Relaxed structures: Fr2Zn2Te3

Films of Fr2Zn2Te3 with (010) faces were cut to different thicknesses. Each has the bulk's composition, and bare surfaces. Indices refer to the conventional cell of the ordered crystal (C2/m). The in-plane lattice was held at the bulk's, and all atoms relaxed.

Fr2Zn2Te3 (C2/m), relaxed in PBEsol:
{"group": "C2/m", "cell": {"a": 14.928, "b": 4.465, "c": 9.532, "beta": 124.56}, "sites": [["Fr", "4i", 0.0648, 0.5, 0.3497], ["Te", "2a", 0, 0, 0], ["Te", "4i", 0.1923, 0, 0.7749], ["Zn", "4i", 0.1932, 0, 0.0616]]}

Fr2Zn2Te3 (C2/m), relaxed in r2SCAN:
{"group": "C2/m", "cell": {"a": 15.093, "b": 4.529, "c": 9.686, "beta": 124.12}, "sites": [["Fr", "4i", 0.0663, 0.5, 0.3513], ["Te", "2a", 0, 0, 0], ["Te", "4i", 0.195, 0, 0.7797], ["Zn", "4i", 0.1918, 0, 0.0607]]}

Fr2Zn2Te3 (C2/m), relaxed in r2SCAN+D3(BJ):
{"group": "C2/m", "cell": {"a": 14.894, "b": 4.481, "c": 9.586, "beta": 123.96}, "sites": [["Fr", "4i", 0.0712, 0.5, 0.3557], ["Te", "2a", 0, 0, 0], ["Te", "4i", 0.1927, 0, 0.7753], ["Zn", "4i", 0.1932, 0, 0.062]]}

The (010) surface of Fr2Zn2Te3 (C2/m), 4.5 Å film, relaxed in HSE06:
14
Lattice="12.6468 -0.0428 0 -0.8829 9.6315 0 0 0 15.2316" pbc="T T F"
Te 5.882 4.795 5.875
Fr 11.234 2.333 6.565
Fr 0.532 7.255 6.565
Te 3.99 0.719 7.006
Zn 4.023 3.359 6.958
Zn 7.742 6.231 6.958
Te 7.774 8.869 7.007
Te 1.893 4.075 8.225
Te 9.873 5.514 8.225
Zn 1.86 1.436 8.274
Zn 9.905 8.152 8.274
Fr 7.296 2.419 8.666
Fr 4.468 7.171 8.667
Te -0.882 9.63 9.357

The (010) surface of Fr2Zn2Te3 (C2/m), 4.5 Å film, relaxed in PBEsol:
14
Lattice="12.3411 0.0027 0 -0.8269 9.4959 0 0 0 15.2316" pbc="T T F"
Te 5.757 4.75 5.854
Fr 10.98 2.336 6.613
Fr 0.536 7.163 6.612
Te 3.909 0.717 6.948
Te 7.606 8.782 6.949
Zn 3.933 3.337 6.974
Zn 7.582 6.162 6.973
Zn 1.825 1.413 8.258
Te 1.849 4.032 8.283
Te 9.666 5.466 8.283
Zn 9.69 8.086 8.258
Fr 7.12 2.416 8.619
Fr 4.395 7.083 8.619
Te 0.001 -0.001 9.377

The (010) surface of Fr2Zn2Te3 (C2/m), 4.5 Å film, relaxed in r2SCAN:
14
Lattice="12.5631 -0.0834 0 -0.908 9.6369 0 0 0 15.2316" pbc="T T F"
Te 5.827 4.777 5.88
Fr 11.143 2.302 6.54
Fr 0.514 7.251 6.539
Te 3.96 0.721 6.98
Zn 3.992 3.35 6.982
Zn 7.664 6.203 6.982
Te 7.697 8.833 6.981
Zn 1.837 1.426 8.249
Zn 9.82 8.127 8.249
Te 1.869 4.056 8.251
Te 9.787 5.497 8.251
Fr 7.249 2.392 8.692
Fr 4.406 7.162 8.693
Te 0.001 -0.001 9.352

The (010) surface of Fr2Zn2Te3 (C2/m), 4.5 Å film, relaxed in r2SCAN+D3(BJ):
14
Lattice="12.4094 -0.0954 0 -0.9067 9.5538 0 0 0 15.2316" pbc="T T F"
Te 5.751 4.73 5.821
Fr 11.027 2.285 6.538
Fr 0.478 7.172 6.537
Te 3.881 0.695 6.909
Te 7.623 8.762 6.91
Zn 3.933 3.324 6.96
Zn 7.57 6.134 6.96
Zn 1.82 1.405 8.272
Te 1.872 4.034 8.322
Te 9.632 5.426 8.321
Zn 9.685 8.053 8.272
Fr 7.135 2.348 8.694
Fr 4.368 7.111 8.695
Te -0.905 9.553 9.41

The (010) surface of Fr2Zn2Te3 (C2/m), 6.7 Å film, relaxed in HSE06:
21
Lattice="12.6468 -0.0428 0 -0.8829 9.6315 0 0 0 17.4625" pbc="T T F"
Te 5.889 4.786 6.01
Fr 12.38 2.495 6.157
Fr -0.619 7.095 6.156
Te 3.48 1.139 6.387
Te 8.279 8.451 6.396
Zn 3.908 3.597 7.106
Zn 7.855 5.986 7.108
Te 0.001 0 8.731
Zn 2.489 0.925 8.729
Fr 7.181 1.97 8.738
Te 2.069 4.654 8.729
Te 9.696 4.935 8.733
Fr 4.585 7.618 8.724
Zn 9.277 8.664 8.733
Zn 3.91 3.603 10.354
Zn 7.858 5.992 10.357
Te 3.486 1.138 11.066
Te 8.285 8.449 11.076
Fr 12.384 2.494 11.307
Fr -0.614 7.094 11.306
Te 5.876 4.803 11.453

The (010) surface of Fr2Zn2Te3 (C2/m), 6.7 Å film, relaxed in PBEsol:
21
Lattice="12.3411 0.0027 0 -0.8269 9.4959 0 0 0 17.4625" pbc="T T F"
Te 5.761 4.742 6.101
Fr 12.094 2.524 6.204
Fr -0.583 6.975 6.203
Te 3.44 1.128 6.404
Te 8.069 8.37 6.413
Zn 3.819 3.547 7.196
Zn 7.694 5.949 7.2
Te 0.001 0 8.731
Zn 2.454 0.942 8.728
Fr 7.035 1.97 8.736
Te 1.941 4.597 8.729
Te 9.574 4.902 8.733
Fr 4.481 7.529 8.727
Zn 9.061 8.557 8.735
Zn 3.821 3.549 10.262
Zn 7.696 5.951 10.266
Te 3.446 1.129 11.049
Te 8.076 8.37 11.059
Fr 12.099 2.524 11.259
Fr -0.578 6.974 11.258
Te 5.754 4.756 11.362

The (010) surface of Fr2Zn2Te3 (C2/m), 6.7 Å film, relaxed in r2SCAN:
21
Lattice="12.5631 -0.0834 0 -0.908 9.6369 0 0 0 17.4625" pbc="T T F"
Te 5.833 4.769 6.049
Fr 12.226 2.463 6.151
Fr -0.575 7.091 6.151
Te 3.475 1.124 6.401
Te 8.176 8.429 6.41
Zn 3.877 3.569 7.148
Zn 7.778 5.981 7.152
Te 0.001 0 8.731
Zn 2.467 0.923 8.728
Fr 7.128 1.926 8.737
Te 2.015 4.619 8.729
Te 9.641 4.934 8.734
Fr 4.529 7.627 8.726
Zn 9.189 8.63 8.734
Zn 3.879 3.573 10.31
Zn 7.779 5.985 10.314
Te 3.481 1.125 11.052
Te 8.182 8.429 11.061
Fr 12.232 2.462 11.312
Fr -0.57 7.09 11.311
Te 5.823 4.784 11.414

The (010) surface of Fr2Zn2Te3 (C2/m), 6.7 Å film, relaxed in r2SCAN+D3(BJ):
21
Lattice="12.4094 -0.0954 0 -0.9067 9.5538 0 0 0 17.4625" pbc="T T F"
Te 5.757 4.721 6.027
Fr 11.96 2.404 6.149
Fr -0.462 7.054 6.148
Te 3.44 1.067 6.389
Te 8.057 8.39 6.399
Zn 3.819 3.514 7.135
Zn 7.684 5.941 7.14
Te 0.001 0 8.731
Zn 2.45 0.927 8.727
Fr 7.042 1.904 8.737
Te 1.959 4.539 8.728
Te 9.545 4.919 8.735
Fr 4.463 7.554 8.726
Zn 9.054 8.531 8.735
Zn 3.82 3.517 10.322
Zn 7.685 5.944 10.328
Te 3.447 1.069 11.063
Te 8.064 8.391 11.074
Fr 11.966 2.405 11.314
Fr -0.456 7.054 11.314
Te 5.747 4.738 11.435

The (010) surface of Fr2Zn2Te3 (C2/m), 8.9 Å film, relaxed in HSE06:
28
Lattice="12.6468 -0.0428 0 -0.8829 9.6315 0 0 0 19.6935" pbc="T T F"
Te 5.883 4.794 5.741
Te 3.375 1.035 6.407
Te 8.391 8.553 6.407
Fr 12.037 2.208 6.496
Fr -0.271 7.381 6.496
Zn 3.996 3.528 6.993
Zn 7.77 6.061 6.993
Fr 7.321 1.966 8.056
Fr 4.445 7.623 8.056
Te 2.075 4.14 8.736
Te 9.69 5.449 8.736
Zn 2.296 1.198 8.777
Zn 9.469 8.39 8.777
Te 0.001 0 9.436
Te 5.883 4.794 10.258
Zn 3.587 3.596 10.917
Zn 8.178 5.993 10.917
Te 3.808 0.655 10.957
Te 7.957 8.934 10.957
Fr 11.21 2.786 11.637
Fr 0.556 6.803 11.637
Zn 1.888 1.266 12.701
Zn 9.878 8.322 12.701
Fr 6.494 2.544 13.197
Fr 5.272 7.045 13.197
Te 2.509 3.759 13.286
Te 9.257 5.83 13.286
Te 0.001 0 13.952

The (010) surface of Fr2Zn2Te3 (C2/m), 8.9 Å film, relaxed in PBEsol:
28
Lattice="12.3411 0.0027 0 -0.8269 9.4959 0 0 0 19.6935" pbc="T T F"
Te 5.758 4.749 5.785
Te 3.286 1.052 6.434
Te 8.23 8.447 6.435
Fr 11.679 2.205 6.612
Fr -0.163 7.293 6.611
Zn 3.896 3.517 7.058
Zn 7.62 5.982 7.058
Fr 7.133 1.931 8.05
Fr 4.383 7.568 8.05
Zn 2.228 1.218 8.79
Te 1.982 4.094 8.781
Te 9.534 5.404 8.781
Zn 9.287 8.28 8.79
Te 0.001 0 9.527
Te 5.758 4.749 10.166
Te 3.777 0.655 10.912
Zn 3.53 3.531 10.904
Zn 7.986 5.968 10.904
Te 7.739 8.844 10.912
Fr 10.967 2.821 11.643
Fr 0.549 6.677 11.643
Zn 1.863 1.233 12.635
Zn 9.653 8.266 12.635
Fr 6.421 2.546 13.082
Fr 5.095 6.952 13.082
Te 2.473 3.697 13.259
Te 9.043 5.801 13.259
Te 0.001 0 13.909

The (010) surface of Fr2Zn2Te3 (C2/m), 8.9 Å film, relaxed in r2SCAN:
28
Lattice="12.5631 -0.0834 0 -0.908 9.6369 0 0 0 19.6935" pbc="T T F"
Te 5.828 4.777 5.765
Te 3.363 1.042 6.413
Te 8.294 8.511 6.413
Fr 11.871 2.185 6.508
Fr -0.214 7.368 6.508
Zn 3.955 3.523 7.024
Zn 7.702 6.03 7.024
Fr 7.239 1.915 8.084
Fr 4.418 7.638 8.084
Zn 2.275 1.188 8.767
Te 2.036 4.131 8.755
Te 9.621 5.423 8.755
Zn 9.382 8.366 8.767
Te 0.001 0 9.434
Te 5.828 4.777 10.259
Te 3.794 0.646 10.938
Zn 3.554 3.589 10.926
Zn 8.102 5.964 10.926
Te 7.863 8.907 10.938
Fr 11.154 2.778 11.61
Fr 0.503 6.775 11.61
Zn 1.874 1.254 12.67
Zn 9.783 8.3 12.67
Fr 6.521 2.508 13.186
Fr 5.136 7.046 13.186
Te 2.467 3.735 13.281
Te 9.19 5.819 13.281
Te 0.001 0 13.928

The (010) surface of Fr2Zn2Te3 (C2/m), 8.9 Å film, relaxed in r2SCAN+D3(BJ):
28
Lattice="12.4094 -0.0954 0 -0.9067 9.5538 0 0 0 19.6935" pbc="T T F"
Te 5.752 4.729 5.757
Te 3.312 1.022 6.411
Te 8.193 8.436 6.411
Fr 11.674 2.15 6.526
Fr -0.17 7.309 6.526
Zn 3.887 3.5 7.035
Zn 7.617 5.958 7.035
Fr 7.146 1.881 8.084
Fr 4.358 7.578 8.084
Zn 2.247 1.188 8.772
Te 1.971 4.103 8.765
Te 9.534 5.355 8.765
Zn 9.258 8.271 8.772
Te 0.001 0 9.47
Te 5.752 4.729 10.224
Te 3.782 0.626 10.928
Zn 3.506 3.542 10.922
Zn 7.998 5.917 10.922
Te 7.722 8.832 10.928
Fr 11.016 2.753 11.61
Fr 0.488 6.705 11.61
Zn 1.866 1.229 12.659
Zn 9.639 8.229 12.659
Fr 6.488 2.484 13.168
Fr 5.016 6.974 13.168
Te 2.441 3.707 13.283
Te 9.063 5.751 13.283
Te 0.001 0 13.937

The (010) surface of Fr2Zn2Te3 (C2/m), 11.2 Å film, relaxed in HSE06:
35
Lattice="12.6468 -0.0428 0 -0.8829 9.6315 0 0 0 21.9244" pbc="T T F"
Te 5.883 4.794 5.81
Fr 11.628 2.366 6.113
Fr 0.138 7.223 6.113
Te 3.624 0.957 6.483
Te 8.142 8.632 6.483
Zn 4.024 3.468 6.993
Zn 7.742 6.121 6.993
Fr 7.176 2.065 8.449
Fr 4.59 7.524 8.449
Te 0.001 0 8.576
Zn 2.35 1.254 8.734
Te 2.089 4.187 8.686
Te 9.677 5.401 8.686
Zn 9.416 8.334 8.734
Te 3.773 0.907 10.962
Fr 11.657 2.669 10.962
Zn 3.528 3.632 10.962
Te 5.883 4.794 10.962
Zn 8.238 5.957 10.962
Fr 0.109 6.92 10.962
Te 7.993 8.681 10.962
Zn 2.35 1.254 13.19
Te 2.089 4.187 13.238
Te 9.677 5.401 13.238
Zn 9.416 8.334 13.19
Te 0.001 0 13.349
Fr 7.176 2.065 13.475
Fr 4.59 7.524 13.475
Zn 4.024 3.468 14.931
Zn 7.742 6.121 14.931
Te 3.624 0.957 15.442
Te 8.142 8.632 15.442
Fr 11.628 2.366 15.811
Fr 0.138 7.223 15.811
Te 5.883 4.794 16.114

The (010) surface of Fr2Zn2Te3 (C2/m), 11.2 Å film, relaxed in PBEsol:
35
Lattice="12.3411 0.0027 0 -0.8269 9.4959 0 0 0 21.9244" pbc="T T F"
Te 5.759 4.75 5.883
Fr 11.363 2.414 6.221
Fr 0.153 7.084 6.221
Te 3.543 0.943 6.529
Te 7.973 8.554 6.529
Zn 3.929 3.428 7.064
Zn 7.589 6.07 7.062
Fr 6.995 2.056 8.498
Fr 4.521 7.442 8.498
Te 0.001 0 8.628
Te 2.005 4.134 8.727
Te 9.511 5.365 8.727
Zn 2.31 1.267 8.781
Zn 9.206 8.232 8.781
Te 3.752 0.895 10.962
Fr 11.387 2.672 10.962
Zn 3.439 3.579 10.962
Te 5.758 4.749 10.962
Zn 8.077 5.92 10.962
Fr 0.129 6.826 10.962
Te 7.764 8.604 10.962
Zn 2.311 1.267 13.143
Zn 9.206 8.231 13.143
Te 2.005 4.134 13.198
Te 9.512 5.365 13.197
Te 0.001 0 13.296
Fr 6.995 2.056 13.426
Fr 4.521 7.442 13.426
Zn 3.928 3.428 14.862
Zn 7.587 6.07 14.861
Te 3.543 0.944 15.395
Te 7.974 8.555 15.396
Fr 11.363 2.414 15.703
Fr 0.154 7.084 15.703
Te 5.757 4.749 16.041

The (010) surface of Fr2Zn2Te3 (C2/m), 11.2 Å film, relaxed in r2SCAN:
35
Lattice="12.5631 -0.0834 0 -0.908 9.6369 0 0 0 21.9244" pbc="T T F"
Te 5.829 4.777 5.836
Fr 11.536 2.371 6.142
Fr 0.121 7.182 6.142
Te 3.6 0.957 6.489
Te 8.057 8.596 6.489
Zn 3.989 3.453 7.022
Zn 7.668 6.1 7.022
Fr 7.115 2.022 8.474
Fr 4.542 7.531 8.474
Te 0.001 0 8.589
Zn 2.334 1.242 8.74
Te 2.056 4.175 8.693
Te 9.602 5.379 8.693
Zn 9.323 8.311 8.74
Te 3.758 0.902 10.962
Fr 11.558 2.639 10.962
Zn 3.486 3.619 10.962
Te 5.829 4.777 10.962
Zn 8.171 5.934 10.962
Fr 0.1 6.915 10.962
Te 7.899 8.652 10.962
Zn 2.334 1.242 13.184
Te 2.056 4.175 13.231
Te 9.602 5.379 13.231
Zn 9.323 8.311 13.184
Te 0.001 0 13.336
Fr 7.115 2.022 13.451
Fr 4.542 7.531 13.45
Zn 3.989 3.453 14.902
Zn 7.668 6.1 14.902
Te 3.6 0.957 15.435
Te 8.057 8.596 15.435
Fr 11.537 2.371 15.783
Fr 0.121 7.183 15.782
Te 5.828 4.777 16.088

The (010) surface of Fr2Zn2Te3 (C2/m), 11.2 Å film, relaxed in r2SCAN+D3(BJ):
35
Lattice="12.4094 -0.0954 0 -0.9067 9.5538 0 0 0 21.9244" pbc="T T F"
Te 5.752 4.729 5.85
Fr 11.341 2.328 6.15
Fr 0.164 7.13 6.15
Te 3.575 0.91 6.504
Te 7.93 8.548 6.504
Zn 3.929 3.405 7.044
Zn 7.575 6.053 7.044
Fr 7.041 1.995 8.508
Fr 4.463 7.463 8.508
Te 0.001 0 8.608
Te 1.998 4.124 8.707
Te 9.507 5.334 8.707
Zn 2.324 1.219 8.761
Zn 9.181 8.239 8.761
Te 3.763 0.857 10.962
Fr 11.332 2.584 10.962
Zn 3.423 3.569 10.962
Te 5.752 4.729 10.962
Zn 8.082 5.889 10.962
Fr 0.173 6.874 10.962
Te 7.742 8.601 10.962
Zn 2.324 1.219 13.163
Te 1.998 4.124 13.218
Te 9.507 5.334 13.218
Zn 9.181 8.239 13.163
Te 0.001 0 13.317
Fr 7.041 1.995 13.417
Fr 4.463 7.463 13.417
Zn 3.929 3.405 14.88
Zn 7.575 6.053 14.88
Te 3.575 0.91 15.421
Te 7.93 8.548 15.421
Fr 11.341 2.328 15.774
Fr 0.164 7.13 15.774
Te 5.752 4.729 16.074
